Relaxed crystal structures

Cs2K4Zn2O5 (C2/m), relaxed in r2SCAN:
{"group": "C2/m", "cell": {"a": 6.947, "b": 11.491, "c": 6.848, "beta": 90.24}, "sites": [["Cs", "4i", 0.3287, 0, 0.2998], ["K", "4g", 0, 0.2316, 0], ["K", "4h", 0, 0.2246, 0.5], ["Zn", "4i", 0.2011, 0, 0.8067], ["O", "2a", 0, 0, 0], ["O", "8j", 0.208, 0.3545, 0.2718]]}

Cs2K4Zn2O5 (P42/mnm), relaxed in r2SCAN:
{"group": "P4_2/mnm", "cell": {"a": 6.85, "c": 11.714}, "sites": [["Cs", "4g", 0.3151, 0.6849, 0], ["K", "4e", 0, 0, 0.2218], ["K", "4d", 0, 0.5, 0.25], ["Zn", "4f", 0.199, 0.199, 0], ["O", "2a", 0, 0, 0], ["O", "8j", 0.2824, 0.2824, 0.1437]]}
